Relaxed structures: P-3m1 La2O3(0001) on I-42d CuInSe2(101)

8 cells of La2O3(0001) on 3 of CuInSe2(101), with [1-100] along [11-1]; the film is strained by +4.5% and +1.0% in the plane and −3.6% along its normal. The learned potential PET-MAD placed the film on the substrate, for up to three pairs of terminations. DFT then relaxed up to 6 Å on each side of the interface, with the rest of the substrate held and the rest of the film rigid, and the same atoms of each slab alone.

The interface (30 Cu, 30 In, 48 La, 72 O and 60 Se atoms), relaxed in r2SCAN+rVV10:
240
Lattice="-2.893 6.4874 0 -14.4651 -6.4874 0 0 0 56" pbc="T T F"
Se -12.857 -4.429 6.703
Se -9.964 2.059 6.703
Se -4.178 2.059 6.703
Cu -14.464 -5.808 7.477
Cu -11.571 0.68 7.477
Cu -5.785 0.68 7.477
Cu -14.17 -3.112 8.072
Cu -8.384 -3.112 8.072
Cu -5.491 3.376 8.072
Se -13.161 -0.758 8.251
Se -7.375 -0.758 8.251
Se -4.482 5.729 8.251
In -11.69 -5.101 8.895
In -8.797 1.387 8.895
In -3.011 1.387 8.895
Se -15.82 -3.203 9.71
Se -10.034 -3.203 9.71
Se -7.141 3.284 9.71
In -11.594 -1.179 10.299
In -5.808 -1.179 10.299
In -2.915 5.309 10.299
Se -13.01 -5.686 11.101
Se -10.117 0.802 11.101
Se -4.331 0.802 11.101
Cu -14.465 -3.834 11.593
Cu -8.679 -3.834 11.593
Cu -5.786 2.654 11.593
Se -13.193 -1.889 12.241
Se -7.407 -1.889 12.241
Se -4.514 4.598 12.241
Cu -14.465 0.055 12.888
Cu -8.679 0.055 12.888
Cu -2.893 0.055 12.888
Se -13.019 1.922 13.379
Se -7.233 1.922 13.379
Se -1.447 1.921 13.379
In -11.572 -2.544 14.183
In -5.786 -2.544 14.183
In -2.893 3.944 14.183
Se -15.737 -0.599 14.83
Se -9.951 -0.599 14.83
Se -4.165 -0.599 14.83
In -14.465 -5.142 15.477
In -11.572 1.345 15.477
In -5.786 1.345 15.477
Se -13.019 -3.12 16.281
Se -7.233 -3.12 16.281
Se -4.34 3.368 16.281
Cu -14.465 -1.253 16.772
Cu -8.679 -1.253 16.772
Cu -2.893 -1.253 16.772
Se -13.193 0.691 17.42
Se -7.407 0.691 17.42
Se -1.621 0.691 17.42
Cu -11.572 -3.852 18.067
Cu -8.679 2.635 18.067
Cu -2.893 2.635 18.067
Se -15.912 -1.986 18.558
Se -10.126 -1.986 18.558
Se -7.233 4.502 18.558
In -14.465 -6.451 19.362
In -11.572 0.037 19.362
In -5.786 0.037 19.362
Se -12.844 -4.506 20.009
Se -9.951 1.981 20.009
Se -4.165 1.981 20.009
In -14.465 -2.562 20.656
In -8.679 -2.562 20.656
In -5.786 3.926 20.656
Se -13.019 -0.54 21.46
Se -7.233 -0.54 21.46
Se -1.447 -0.54 21.46
Cu -11.572 -5.16 21.951
Cu -8.679 1.327 21.951
Cu -2.893 1.327 21.951
Se -10.3 -3.216 22.598
Se -7.407 3.271 22.598
Se -1.621 3.271 22.598
Cu -11.572 -1.272 23.246
Cu -5.786 -1.272 23.246
Cu -2.893 5.216 23.246
Se -15.912 0.595 23.737
Se -10.126 0.595 23.737
Se -4.34 0.595 23.737
In -14.465 -3.87 24.541
In -8.679 -3.87 24.541
In -5.786 2.617 24.541
Se -12.844 -1.926 25.188
Se -7.058 -1.926 25.188
Se -4.165 4.561 25.188
In -14.465 0.018 25.835
In -8.679 0.018 25.835
In -2.893 0.018 25.835
Se -1.434 2.018 26.649
Se -10.101 -4.48 26.665
Se -7.198 1.996 26.66
Cu -11.524 -2.593 27.098
Cu -8.663 3.857 27.11
Cu -2.853 3.896 27.086
Se -16.153 -0.589 27.727
Se -4.48 -0.692 27.778
Se -10.285 -0.637 27.782
Cu -14.57 -5.204 28.546
Cu -5.812 1.201 28.484
Cu -11.701 1.195 28.566
Se -13.118 -3.275 28.793
Se -4.323 3.084 28.812
Se -10.146 3.062 28.864
In -8.534 -1.28 29.619
In -14.469 -1.183 29.59
In -5.639 5.171 29.626
Se -6.902 0.521 30.524
Se -1.213 0.561 30.574
Se -12.994 0.73 30.565
In -8.608 2.441 30.837
In -11.664 -3.659 30.863
In -2.951 2.479 30.902
Se -15.834 -2.008 31.614
Se -10.159 -1.666 31.558
Se -7.061 4.388 31.63
O -3.857 2.076 32.699
O -12.383 -3.559 32.812
O -9.284 2.296 32.761
La -13.35 -1.369 33.883
La -3.195 -0.119 33.856
La -13.729 -5.11 34.046
La -6.574 -2.118 34.043
La -6.135 2.203 34.029
La -9.881 0.497 34.139
La -10.18 -3.588 34.157
O -12.291 0.655 34.179
O -5.441 -0.068 34.283
La -2.682 3.595 34.252
O -8.775 -1.645 34.464
O -4.751 4.527 34.522
O -16.14 -0.794 34.617
O -1.551 1.316 34.589
O -14.31 -3.002 35.226
O -11.481 -1.838 35.243
O -7.438 3.837 35.299
O -7.819 0.908 35.367
O -11.786 -4.969 35.541
O -10.607 2.499 35.491
O -4.174 2.007 35.684
La -15.718 -0.629 36.944
La -5.399 0.163 36.897
La -12.213 0.918 36.929
La -5.096 4.025 36.92
La -12.581 -3.191 36.958
La -8.949 -1.577 36.951
La -1.834 1.715 36.981
La -8.63 2.467 36.952
O -2.663 3.927 37.367
O -6.7 -1.754 37.499
O -3.065 -0.245 37.462
O -14.019 -5.162 37.553
O -10.188 -3.477 37.573
O -13.511 -0.964 37.571
O -10 0.448 37.556
O -6.304 2.186 37.677
O -12.602 -3.158 39.388
O -8.986 -1.536 39.388
O -15.857 -0.725 39.388
O -5.37 0.086 39.388
O -12.24 0.897 39.388
O -1.753 1.708 39.388
O -8.624 2.519 39.388
O -5.008 4.141 39.388
La -13.911 -5.085 40.001
La -10.295 -3.464 40.001
La -6.678 -1.842 40.001
La -13.549 -1.031 40.001
La -3.062 -0.22 40.001
La -9.933 0.591 40.001
La -6.317 2.213 40.001
La -2.701 3.835 40.001
O -14.889 -2.892 41.431
O -11.273 -1.27 41.431
O -7.657 0.351 41.431
O -14.528 1.162 41.431
O -4.04 1.973 41.431
O -10.911 2.784 41.431
O -7.295 4.406 41.431
O -3.679 6.028 41.431
La -12.616 -3.135 42.858
La -9 -1.513 42.858
La -15.871 -0.702 42.858
La -5.384 0.109 42.858
La -12.255 0.92 42.858
La -1.767 1.731 42.858
La -8.638 2.541 42.858
La -5.022 4.163 42.858
O -13.923 -5.062 43.474
O -10.307 -3.44 43.474
O -6.691 -1.818 43.474
O -13.562 -1.007 43.474
O -3.074 -0.196 43.474
O -9.945 0.615 43.474
O -6.329 2.237 43.474
O -2.713 3.859 43.474
O -12.619 -3.132 45.234
O -9.003 -1.51 45.234
O -15.874 -0.699 45.234
O -5.387 0.112 45.234
O -12.258 0.923 45.234
O -1.771 1.734 45.234
O -8.642 2.545 45.234
O -5.025 4.167 45.234
La -13.93 -5.048 45.866
La -10.314 -3.426 45.866
La -6.698 -1.804 45.866
La -13.569 -0.993 45.866
La -3.082 -0.182 45.866
La -9.952 0.628 45.866
La -6.336 2.25 45.866
La -2.72 3.872 45.866
O -14.903 -2.879 47.282
O -11.287 -1.257 47.282
O -7.67 0.365 47.282
O -14.541 1.176 47.282
O -4.054 1.987 47.282
O -10.925 2.798 47.282
O -7.309 4.419 47.282
O -3.692 6.041 47.282
La -12.714 -2.975 48.775
La -9.098 -1.353 48.775
La -15.969 -0.542 48.775
La -5.481 0.269 48.775
La -12.352 1.08 48.775
La -1.865 1.891 48.775
La -8.736 2.702 48.775
La -5.12 4.324 48.775
O -13.997 -4.936 49.331
O -10.381 -3.314 49.331
O -6.765 -1.692 49.331
O -13.636 -0.881 49.331
O -3.148 -0.07 49.331
O -10.019 0.741 49.331
O -6.403 2.363 49.331
O -2.787 3.985 49.331

The strained slab of P-3m1 La2O3(0001) alone (48 La and 72 O atoms), relaxed in r2SCAN+rVV10:
120
Lattice="-2.893 6.4874 0 -14.4651 -6.4874 0 0 0 30.24" pbc="T T F"
O -4.952 4.043 7.175
O -12.572 -3.305 7.269
O -8.89 -1.65 7.278
O -15.745 -0.83 7.314
O -8.62 2.372 7.343
O -5.279 -0.083 7.656
O -12.163 0.743 7.715
O -1.686 1.533 7.784
La -13.764 -5.23 7.936
La -10.263 -3.508 7.944
La -6.653 -2.033 7.933
La -13.496 -1.238 7.936
La -9.799 0.427 7.942
La -6.248 2.181 7.921
La -2.697 3.798 7.928
La -2.975 -0.465 8.009
O -11.123 -1.622 9.328
O -7.095 4.096 9.302
O -3.537 5.63 9.319
O -11.764 -5.275 9.431
O -7.983 -3.571 9.436
O -14.785 -2.792 9.439
O -7.757 0.327 9.437
O -4.195 2.169 9.446
La -12.591 -3.199 10.834
La -8.963 -1.578 10.832
La -15.833 -0.765 10.831
La -5.405 0.128 10.805
La -12.255 0.923 10.813
La -1.758 1.75 10.791
La -8.618 2.478 10.83
La -4.98 4.067 10.841
O -3.075 -0.186 11.295
O -13.973 -5.117 11.416
O -6.619 -1.825 11.421
O -13.504 -0.997 11.421
O -9.985 0.582 11.41
O -10.277 -3.509 11.483
O -6.344 2.159 11.503
O -2.65 3.796 11.492
O -12.602 -3.166 13.228
O -8.986 -1.544 13.228
O -15.857 -0.733 13.228
O -5.37 0.078 13.228
O -12.241 0.889 13.228
O -1.753 1.7 13.228
O -8.624 2.511 13.228
O -5.008 4.133 13.228
La -13.911 -5.093 13.842
La -10.295 -3.472 13.842
La -6.679 -1.85 13.842
La -13.55 -1.039 13.842
La -3.062 -0.228 13.842
La -9.933 0.583 13.842
La -6.317 2.205 13.842
La -2.701 3.827 13.842
O -14.889 -2.9 15.272
O -11.273 -1.278 15.272
O -7.657 0.343 15.272
O -14.528 1.154 15.272
O -4.041 1.965 15.272
O -10.911 2.776 15.272
O -7.295 4.398 15.272
O -3.679 6.02 15.272
La -12.616 -3.143 16.699
La -9 -1.521 16.699
La -15.871 -0.71 16.699
La -5.384 0.101 16.699
La -12.255 0.912 16.699
La -1.768 1.723 16.699
La -8.639 2.533 16.699
La -5.022 4.155 16.699
O -13.923 -5.069 17.315
O -10.307 -3.448 17.315
O -6.691 -1.826 17.315
O -13.562 -1.015 17.315
O -3.075 -0.204 17.315
O -9.946 0.607 17.315
O -6.329 2.229 17.315
O -2.713 3.851 17.315
O -12.62 -3.14 19.075
O -9.003 -1.518 19.075
O -15.874 -0.707 19.075
O -5.387 0.104 19.075
O -12.258 0.915 19.075
O -1.771 1.726 19.075
O -8.642 2.537 19.075
O -5.025 4.159 19.075
La -13.931 -5.056 19.707
La -10.314 -3.434 19.707
La -6.698 -1.812 19.707
La -13.569 -1.001 19.707
La -3.082 -0.19 19.707
La -9.953 0.62 19.707
La -6.336 2.242 19.707
La -2.72 3.864 19.707
O -14.903 -2.887 21.123
O -11.287 -1.265 21.123
O -7.671 0.357 21.123
O -14.541 1.168 21.123
O -4.054 1.979 21.123
O -10.925 2.79 21.123
O -7.309 4.411 21.123
O -3.693 6.033 21.123
La -12.714 -2.983 22.616
La -9.098 -1.361 22.616
La -15.969 -0.55 22.616
La -5.482 0.261 22.616
La -12.353 1.072 22.616
La -1.865 1.883 22.616
La -8.736 2.694 22.616
La -5.12 4.316 22.616
O -13.997 -4.944 23.172
O -10.381 -3.322 23.172
O -6.765 -1.7 23.172
O -13.636 -0.889 23.172
O -3.149 -0.078 23.172
O -10.02 0.733 23.172
O -6.403 2.355 23.172
O -2.787 3.977 23.172

The interface (30 Cu, 30 In, 48 La, 72 O and 60 Se atoms), relaxed in r2SCAN+rVV10:
240
Lattice="-2.893 6.4874 0 -14.4651 -6.4874 0 0 0 56" pbc="T T F"
Se -13.08 -0.687 6.728
Se -7.294 -0.687 6.728
Se -4.401 5.8 6.728
Se -15.65 -3.128 7.896
Se -9.864 -3.128 7.896
Se -6.971 3.359 7.896
In -14.028 1.174 8.104
In -8.242 1.174 8.104
In -2.456 1.174 8.104
In -11.549 -1.331 8.671
In -5.763 -1.331 8.671
In -2.87 5.156 8.671
Se -13.145 -5.708 9.631
Se -10.252 0.78 9.631
Se -4.466 0.78 9.631
Cu -14.609 -3.773 9.953
Cu -8.823 -3.773 9.953
Cu -5.93 2.715 9.953
Se -13.173 -1.92 10.666
Se -7.387 -1.92 10.666
Se -4.494 4.567 10.666
Cu -14.447 0.029 11.295
Cu -8.661 0.029 11.295
Cu -2.875 0.029 11.295
Se -13.031 1.921 11.822
Se -7.245 1.921 11.822
Se -1.458 1.921 11.822
In -11.572 -2.544 12.617
In -5.786 -2.544 12.617
In -2.893 3.944 12.617
Se -15.737 -0.599 13.264
Se -9.951 -0.599 13.264
Se -4.165 -0.599 13.264
In -14.465 -5.142 13.912
In -11.572 1.345 13.912
In -5.786 1.345 13.912
Se -13.019 -3.12 14.715
Se -7.233 -3.12 14.715
Se -4.34 3.368 14.715
Cu -14.465 -1.253 15.206
Cu -8.679 -1.253 15.206
Cu -2.893 -1.253 15.206
Se -13.193 0.691 15.854
Se -7.407 0.691 15.854
Se -1.621 0.691 15.854
Cu -11.572 -3.852 16.501
Cu -8.679 2.635 16.501
Cu -2.893 2.635 16.501
Se -15.912 -1.986 16.992
Se -10.126 -1.986 16.992
Se -7.233 4.502 16.992
In -14.465 -6.451 17.796
In -11.572 0.037 17.796
In -5.786 0.037 17.796
Se -12.844 -4.506 18.443
Se -9.951 1.981 18.443
Se -4.165 1.981 18.443
In -14.465 -2.562 19.091
In -8.679 -2.562 19.091
In -5.786 3.926 19.091
Se -13.019 -0.54 19.894
Se -7.233 -0.54 19.894
Se -1.447 -0.54 19.894
Cu -11.572 -5.16 20.385
Cu -8.679 1.327 20.385
Cu -2.893 1.327 20.385
Se -10.3 -3.216 21.033
Se -7.407 3.271 21.033
Se -1.621 3.271 21.033
Cu -11.572 -1.272 21.68
Cu -5.786 -1.272 21.68
Cu -2.893 5.216 21.68
Se -15.912 0.595 22.171
Se -10.126 0.595 22.171
Se -4.34 0.595 22.171
In -14.465 -3.87 22.975
In -8.679 -3.87 22.975
In -5.786 2.617 22.975
Se -12.844 -1.926 23.622
Se -7.058 -1.926 23.622
Se -4.165 4.561 23.622
In -14.465 0.018 24.269
In -8.679 0.018 24.269
In -2.893 0.018 24.269
Se -10.126 -4.447 25.073
Se -7.233 2.041 25.073
Se -1.447 2.041 25.073
Cu -11.572 -2.58 25.564
Cu -5.786 -2.58 25.564
Cu -2.893 3.907 25.564
Se -16.086 -0.636 26.212
Se -10.3 -0.636 26.212
Se -4.514 -0.636 26.212
Cu -5.748 1.315 26.794
Cu -14.479 -5.185 26.912
Cu -11.684 1.207 26.961
Se -10.237 3.133 27.229
Se -4.375 3.207 27.291
Se -12.973 -3.345 27.382
In -8.685 -1.323 28.131
In -2.825 -1.202 28.095
In -14.456 -1.326 28.187
Se -7.154 0.721 28.622
Se -1.3 0.743 28.944
Se -12.734 0.473 29.052
In -8.8 2.615 29.299
In -2.998 2.679 29.426
In -11.513 -4.011 29.477
Se -4.579 -1.703 29.932
Se -16.195 -1.624 30.143
Cu -5.494 0.45 30.225
Se -9.946 -2.03 30.308
Cu -11.531 -0.21 31.07
Cu -0.433 0.268 31.126
Se -13.133 -4.421 31.416
Se -9.807 1.586 31.393
Se -4.57 2.179 31.456
Cu -14.727 -2.697 31.564
Cu -8.401 -3.053 31.695
Cu -6.28 3.743 31.665
O -11.561 -0.669 32.99
O -0.799 -0.045 32.996
O -4.244 -1.759 33.125
O -14.997 -2.35 33.477
O -8.144 -2.938 33.619
La -9.192 -0.841 33.874
La -1.671 2.021 33.915
La -12.601 -2.543 34.047
La -15.908 -0.168 33.969
La -12.198 1.391 33.993
La -5.199 0.337 34.085
La -8.515 3.057 34.062
La -4.876 4.591 34.124
O -7.496 0.815 34.183
O -11.541 -4.755 34.404
O -3.909 2.362 34.499
O -14.275 -4.689 35.303
O -2.883 -0.098 35.333
O -10.225 1.081 35.293
O -10.445 -2.213 35.361
O -6.21 -1.503 35.388
O -13.383 -0.732 35.455
O -2.701 4.946 35.456
O -6.497 3.121 35.647
La -11.688 -4.672 36.915
La -8.031 -2.986 36.918
La -14.946 -2.208 36.935
La -11.317 -0.621 36.932
La -7.643 1.051 36.891
La -4.108 2.66 36.938
La -4.361 -1.524 36.978
La -0.805 0.18 36.962
O -8.897 -0.892 37.531
O -5.38 0.729 37.455
O -12.295 1.629 37.454
O -1.806 2.373 37.514
O -12.658 -2.625 37.554
O -15.797 -0.078 37.577
O -8.723 3.038 37.585
O -4.939 4.732 37.646
O -11.663 -4.658 39.361
O -8.046 -3.036 39.361
O -14.917 -2.225 39.361
O -4.43 -1.415 39.361
O -11.301 -0.604 39.361
O -0.814 0.207 39.361
O -7.685 1.018 39.361
O -4.068 2.64 39.361
La -12.61 -2.531 39.974
La -8.994 -0.91 39.974
La -15.865 -0.099 39.974
La -5.377 0.712 39.974
La -12.248 1.523 39.974
La -1.761 2.334 39.974
La -8.632 3.145 39.974
La -5.016 4.767 39.974
O -13.95 -4.393 41.404
O -10.333 -2.771 41.404
O -6.717 -1.149 41.404
O -13.588 -0.338 41.404
O -3.101 0.473 41.404
O -9.972 1.284 41.404
O -6.355 2.905 41.404
O -2.739 4.527 41.404
La -11.677 -4.636 42.831
La -8.06 -3.014 42.831
La -14.931 -2.203 42.831
La -4.444 -1.392 42.831
La -11.315 -0.581 42.831
La -0.828 0.23 42.831
La -7.699 1.041 42.831
La -4.083 2.663 42.831
O -12.622 -2.507 43.447
O -9.006 -0.886 43.447
O -15.877 -0.075 43.447
O -5.39 0.736 43.447
O -12.26 1.547 43.447
O -1.773 2.358 43.447
O -8.644 3.169 43.447
O -5.028 4.791 43.447
O -11.68 -4.632 45.208
O -8.063 -3.01 45.208
O -14.935 -2.2 45.208
O -4.447 -1.389 45.208
O -11.318 -0.578 45.208
O -0.831 0.233 45.208
O -7.702 1.044 45.208
O -4.086 2.666 45.208
La -12.629 -2.494 45.839
La -9.013 -0.872 45.839
La -15.884 -0.061 45.839
La -5.397 0.75 45.839
La -12.268 1.561 45.839
La -1.78 2.372 45.839
La -8.651 3.183 45.839
La -5.035 4.804 45.839
O -13.963 -4.379 47.255
O -10.347 -2.758 47.255
O -6.731 -1.136 47.255
O -13.602 -0.325 47.255
O -3.115 0.486 47.255
O -9.985 1.297 47.255
O -6.369 2.919 47.255
O -2.753 4.541 47.255
La -11.774 -4.475 48.748
La -8.158 -2.853 48.748
La -15.029 -2.043 48.748
La -4.542 -1.232 48.748
La -11.413 -0.421 48.748
La -0.926 0.39 48.748
La -7.797 1.201 48.748
La -4.18 2.823 48.748
O -12.696 -2.382 49.304
O -9.08 -0.76 49.304
O -15.951 0.051 49.304
O -5.463 0.862 49.304
O -12.334 1.673 49.304
O -1.847 2.484 49.304
O -8.718 3.295 49.304
O -5.102 4.917 49.304
